Relaxed structures: Pnma YCuS2(100) on P4/nmm Bi2OS2(001)

2 cells of YCuS2(100) on 3 of Bi2OS2(001), with [010] along [100]; the film is strained by +0.5% and −4.9% in the plane and +3.0% along its normal. The learned potential PET-MAD placed the film on the substrate, for up to three pairs of terminations. DFT then relaxed up to 6 Å on each side of the interface, with the rest of the substrate held and the rest of the film rigid, and the same atoms of each slab alone.

The interface (24 Bi, 12 Cu, 12 O, 48 S and 12 Y atoms), relaxed in r2SCAN+rVV10:
108
Lattice="3.9508 0 0 0 11.8525 0 0 0 60.48" pbc="T T F"
S 0.004 1.98 6.967
S 0.004 5.93 6.967
S 0.004 9.881 6.967
Bi 1.967 0.002 7.31
Bi 1.967 3.952 7.31
Bi 1.967 7.903 7.31
S 1.976 0.002 9.795
S 1.976 3.952 9.795
S 1.976 7.903 9.795
Bi 0 1.975 11.13
Bi 0 5.926 11.13
Bi 0 9.877 11.13
O 0 0 12.385
O 1.975 1.975 12.385
O 0 3.951 12.385
O 1.975 5.926 12.385
O 0 7.902 12.385
O 1.975 9.877 12.385
Bi 1.975 0 13.64
Bi 1.975 3.951 13.64
Bi 1.975 7.902 13.64
S 0 1.975 14.991
S 0 5.926 14.991
S 0 9.877 14.991
Bi 0 1.975 17.495
Bi 0 5.926 17.495
Bi 0 9.877 17.495
S 1.975 0 17.856
S 1.975 3.951 17.856
S 1.975 7.902 17.856
S 0 1.975 20.834
S 0 5.926 20.834
S 0 9.877 20.834
Bi 1.975 0 21.195
Bi 1.975 3.951 21.195
Bi 1.975 7.902 21.195
S 1.975 0 23.699
S 1.975 3.951 23.699
S 1.975 7.902 23.699
Bi 0 1.975 25.05
Bi 0 5.926 25.05
Bi 0 9.877 25.05
O 0 0 26.305
O 1.975 1.975 26.305
O 0 3.951 26.305
O 1.975 5.926 26.305
O 0 7.902 26.305
O 1.975 9.877 26.305
Bi 1.975 0 27.56
Bi 1.975 3.951 27.56
Bi 1.975 7.902 27.56
S 0 9.995 28.844
S 0 5.806 28.92
S 3.949 1.969 29.042
S 1.978 7.915 31.002
Bi 0 6.046 31.393
Bi 0.001 9.856 31.365
Bi 3.95 1.972 31.576
S 1.978 4.033 32.049
S 1.978 11.705 32.325
S 0.002 8.589 34.112
S 0.003 2.397 34.413
Y 1.978 10.11 34.998
Y 1.979 3.956 35.056
S 0.002 5.555 36.294
Cu 0.002 7.866 36.283
S 0.002 11.462 36.406
Cu 0.002 1.894 36.607
S 1.978 8.623 37.353
Cu 1.977 0.378 37.517
S 1.978 2.689 37.525
Cu 1.973 6.319 37.48
Y 0.002 10.023 38.741
Y 0.002 4.149 38.752
S 1.977 5.62 39.675
S 1.977 11.546 39.675
S 0.003 2.657 40.985
S 0.003 8.583 40.985
Y 1.979 1.153 41.931
Y 1.979 7.079 41.931
Cu 0.002 3.447 43.121
Cu 0.002 9.373 43.121
S 0.004 5.723 43.302
S 0.004 11.649 43.302
S 1.976 2.683 44.26
S 1.976 8.609 44.26
Cu 1.98 4.963 44.439
Cu 1.98 10.889 44.439
Y 0.002 1.326 45.631
Y 0.002 7.252 45.631
S 1.978 5.745 46.578
S 1.978 11.672 46.578
S 0.001 2.781 47.887
S 0.001 8.708 47.887
Y 1.976 4.273 48.828
Y 1.976 10.199 48.828
Cu 0.001 2.056 50.047
Cu 0.001 7.982 50.047
S 0.002 5.698 50.153
S 0.002 11.624 50.153
S 1.978 2.782 51.169
S 1.978 8.708 51.169
Cu 1.985 0.502 51.382
Cu 1.985 6.429 51.382
Y 0.001 4.329 52.429
Y 0.001 10.255 52.429
S 1.978 5.636 53.508
S 1.978 11.562 53.508

The strained slab of Pnma YCuS2(100) alone (12 Cu, 24 S and 12 Y atoms), relaxed in r2SCAN+rVV10:
48
Lattice="3.9508 0 0 0 11.8525 0 0 0 33.6" pbc="T T F"
S 0.003 2.711 7.093
S 0.003 8.638 7.093
Y 1.978 4.029 8.152
Y 1.978 9.956 8.153
Cu 0.002 1.944 9.236
Cu 0.003 7.869 9.234
S 0.002 5.589 9.393
S 0.003 11.515 9.394
S 1.978 2.665 10.439
S 1.978 8.591 10.439
Cu 1.977 0.372 10.521
Cu 1.976 6.299 10.521
Y 0.002 4.109 11.755
Y 0.003 10.035 11.754
S 1.978 5.597 12.69
S 1.978 11.523 12.69
S 0.003 2.634 14.001
S 0.003 8.56 14.001
Y 1.98 1.13 14.947
Y 1.98 7.056 14.947
Cu 0.003 3.424 16.137
Cu 0.003 9.35 16.137
S 0.005 5.7 16.317
S 0.005 11.626 16.317
S 1.976 2.66 17.276
S 1.976 8.586 17.276
Cu 1.98 4.94 17.455
Cu 1.98 10.866 17.455
Y 0.003 1.303 18.647
Y 0.003 7.229 18.647
S 1.979 5.723 19.594
S 1.979 11.649 19.594
S 0.002 2.759 20.903
S 0.002 8.685 20.903
Y 1.977 4.25 21.844
Y 1.977 10.176 21.844
Cu 0.001 2.033 23.062
Cu 0.001 7.959 23.062
S 0.002 5.675 23.169
S 0.002 11.601 23.169
S 1.978 2.759 24.185
S 1.978 8.685 24.185
Cu 1.986 0.479 24.398
Cu 1.986 6.406 24.398
Y 0.002 4.306 25.445
Y 0.002 10.232 25.445
S 1.978 5.613 26.524
S 1.978 11.539 26.524
